Relaxed crystal structures

MoS2 (C2/m), relaxed in r2SCAN+D4:
{"group": "C2/m", "cell": {"a": 12.814, "b": 3.224, "c": 5.722, "beta": 112.86}, "sites": [["Mo", "4i", 0.7562, 0, 0.2028], ["S", "4i", 0.3939, 0, 0.2096], ["S", "4i", 0.8593, 0, 0.6775]]}

Mo7S13 (Pmma), relaxed in r2SCAN+D4:
{"group": "Pmma", "cell": {"a": 32.895, "b": 3.143, "c": 7.202}, "sites": [["Mo", "4i", 0.0338, 0, 0.0918], ["Mo", "4j", 0.1023, 0.5, 0.2757], ["Mo", "4i", 0.1749, 0, 0.4676], ["Mo", "2f", 0.25, 0.5, 0.6339], ["S", "4j", 0.0228, 0.5, 0.8252], ["S", "4i", 0.054, 0, 0.4037], ["S", "4i", 0.1032, 0, 0.0211], ["S", "4j", 0.1276, 0.5, 0.5916], ["S", "4j", 0.1742, 0.5, 0.2176], ["S", "4i", 0.2036, 0, 0.7778], ["S", "2e", 0.25, 0, 0.3803]]}

Mo13S25 (Pmma), relaxed in r2SCAN+D4:
{"group": "Pmma", "cell": {"a": 61.297, "b": 3.159, "c": 7.214}, "sites": [["Mo", "4i", 0.0181, 0, 0.0931], ["Mo", "4j", 0.0546, 0.5, 0.2805], ["Mo", "4i", 0.0934, 0, 0.4768], ["Mo", "4j", 0.1321, 0.5, 0.6698], ["Mo", "4i", 0.1709, 0, 0.8606], ["Mo", "4j", 0.2098, 0.5, 0.0491], ["Mo", "2e", 0.25, 0, 0.2163], ["S", "4j", 0.0124, 0.5, 0.8269], ["S", "4i", 0.0285, 0, 0.4049], ["S", "4i", 0.0554, 0, 0.0266], ["S", "4j", 0.0675, 0.5, 0.5963], ["S", "4j", 0.0934, 0.5, 0.2269], ["S", "4i", 0.1063, 0, 0.7914], ["S", "4i", 0.132, 0, 0.4197], ["S", "4j", 0.1453, 0.5, 0.9843], ["S", "4j", 0.1707, 0.5, 0.6106], ["S", "4i", 0.1846, 0, 0.1747], ["S", "4i", 0.2093, 0, 0.7997], ["S", "4j", 0.2251, 0.5, 0.3594], ["S", "2f", 0.25, 0.5, 0.9629]]}

Mo7S13 (Pmn21), relaxed in r2SCAN+D4:
{"group": "Pmn2_1", "cell": {"a": 3.189, "b": 6.528, "c": 35.242}, "sites": [["Mo", "2a", 0, 0.573, 0], ["Mo", "2a", 0, 0.2939, 0.5689], ["Mo", "2a", 0, 0.8472, 0.1425], ["Mo", "2a", 0, 1.0212, 0.7167], ["Mo", "2a", 0, 0.1093, 0.2909], ["Mo", "2a", 0, 0.7568, 0.865], ["Mo", "2a", 0, 0.3871, 0.4386], ["S", "2a", 0, 0.1573, 0.5], ["S", "2a", 0, 0.6228, 0.5362], ["S", "2a", 0, 0.9755, 0.0786], ["S", "2a", 0, 0.5303, 0.108], ["S", "2a", 0, 0.8837, 0.6534], ["S", "2a", 0, 0.3339, 0.681], ["S", "2a", 0, 0.248, 0.2278], ["S", "2a", 0, 0.7965, 0.255], ["S", "2a", 0, 0.6216, 0.8017], ["S", "2a", 0, 1.0709, 0.8295], ["S", "2a", 0, 0.5148, 0.3745], ["S", "2a", 0, 0.0712, 0.4049], ["S", "2a", 0, 0.3487, 0.9484]]}

MoS8 (P-1), relaxed in r2SCAN+D4:
{"group": "P-1", "cell": {"a": 6.333, "b": 6.379, "c": 47.94, "alpha": 79.1, "beta": 79.78, "gamma": 119.02}, "sites": [["Mo", "2i", 0.9819, 0.3944, 0.0696], ["Mo", "2i", 0.4806, 0.3937, 0.0698], ["Mo", "2i", 0.9812, 0.8943, 0.0696], ["Mo", "2i", 0.4808, 0.8943, 0.0697], ["S", "2i", 0.2408, 0.3205, 0.035], ["S", "2i", 0.7401, 0.3204, 0.0351], ["S", "2i", 0.2406, 0.8204, 0.035], ["S", "2i", 0.7393, 0.8198, 0.0351], ["S", "2i", 0.0549, 0.1314, 0.1042], ["S", "2i", 0.5573, 0.1337, 0.1043], ["S", "2i", 0.0551, 0.6332, 0.1043], ["S", "2i", 0.5561, 0.6339, 0.1043], ["S", "2i", 0.1873, 0.8439, 0.1774], ["S", "2i", 0.3209, 0.1954, 0.183], ["S", "2i", 0.0755, 0.2916, 0.1704], ["S", "2i", 0.7379, 0.0551, 0.2049], ["S", "2i", 0.612, 0.7071, 0.1988], ["S", "2i", 0.8545, 0.6113, 0.2127], ["S", "2i", 0.2015, 0.8592, 0.2664], ["S", "2i", 0.3272, 0.2094, 0.2719], ["S", "2i", 0.0841, 0.3034, 0.258], ["S", "2i", 0.7474, 0.0692, 0.2927], ["S", "2i", 0.6218, 0.719, 0.2872], ["S", "2i", 0.8649, 0.625, 0.3011], ["S", "2i", 0.2119, 0.8732, 0.3546], ["S", "2i", 0.3374, 0.2232, 0.3601], ["S", "2i", 0.0947, 0.3176, 0.3462], ["S", "2i", 0.7577, 0.0833, 0.3809], ["S", "2i", 0.6322, 0.7333, 0.3753], ["S", "2i", 0.8749, 0.6389, 0.3893], ["S", "2i", 0.222, 0.8875, 0.4428], ["S", "2i", 0.3476, 0.2376, 0.4483], ["S", "2i", 0.1049, 0.332, 0.4344], ["S", "2i", 0.7679, 0.0978, 0.4691], ["S", "2i", 0.6423, 0.7478, 0.4635], ["S", "2i", 0.885, 0.6533, 0.4775]]}

Mo4S35 (P-1), relaxed in r2SCAN+D4:
{"group": "P-1", "cell": {"a": 6.332, "b": 6.38, "c": 52.172, "alpha": 79.02, "beta": 79.72, "gamma": 118.92}, "sites": [["Mo", "2i", 0.9811, 0.3935, 0.064], ["Mo", "2i", 0.4799, 0.3929, 0.0642], ["Mo", "2i", 0.9805, 0.8935, 0.0639], ["Mo", "2i", 0.4801, 0.8934, 0.0641], ["S", "2i", 0.2405, 0.32, 0.0322], ["S", "2i", 0.7398, 0.3198, 0.0323], ["S", "2i", 0.2403, 0.8199, 0.0322], ["S", "2i", 0.739, 0.8193, 0.0323], ["S", "2i", 0.0538, 0.1301, 0.0958], ["S", "2i", 0.5562, 0.1324, 0.0959], ["S", "2i", 0.054, 0.632, 0.0959], ["S", "2i", 0.5551, 0.6326, 0.0959], ["S", "2i", 0.1854, 0.8413, 0.1631], ["S", "2i", 0.3182, 0.1922, 0.1683], ["S", "2i", 0.0733, 0.289, 0.1567], ["S", "2i", 0.7352, 0.0522, 0.1884], ["S", "2i", 0.61, 0.7048, 0.1827], ["S", "2i", 0.8521, 0.6084, 0.1955], ["S", "2i", 0.1988, 0.8555, 0.2448], ["S", "2i", 0.324, 0.2052, 0.2499], ["S", "2i", 0.0812, 0.2997, 0.2371], ["S", "2i", 0.7442, 0.0653, 0.269], ["S", "2i", 0.619, 0.7156, 0.2639], ["S", "2i", 0.8619, 0.6212, 0.2767], ["S", "2i", 0.2085, 0.8687, 0.3258], ["S", "2i", 0.3335, 0.2182, 0.331], ["S", "2i", 0.0909, 0.3129, 0.3182], ["S", "2i", 0.7537, 0.0784, 0.35], ["S", "2i", 0.6287, 0.7289, 0.3449], ["S", "2i", 0.8713, 0.6342, 0.3577], ["S", "2i", 0.218, 0.8818, 0.4069], ["S", "2i", 0.343, 0.2314, 0.412], ["S", "2i", 0.1004, 0.3261, 0.3992], ["S", "2i", 0.7632, 0.0916, 0.4311], ["S", "2i", 0.6382, 0.7421, 0.426], ["S", "2i", 0.8807, 0.6474, 0.4388], ["S", "2i", 0.2274, 0.8951, 0.4879], ["S", "2i", 0.3524, 0.2446, 0.493], ["S", "2i", 0.1098, 0.3394, 0.4802]]}
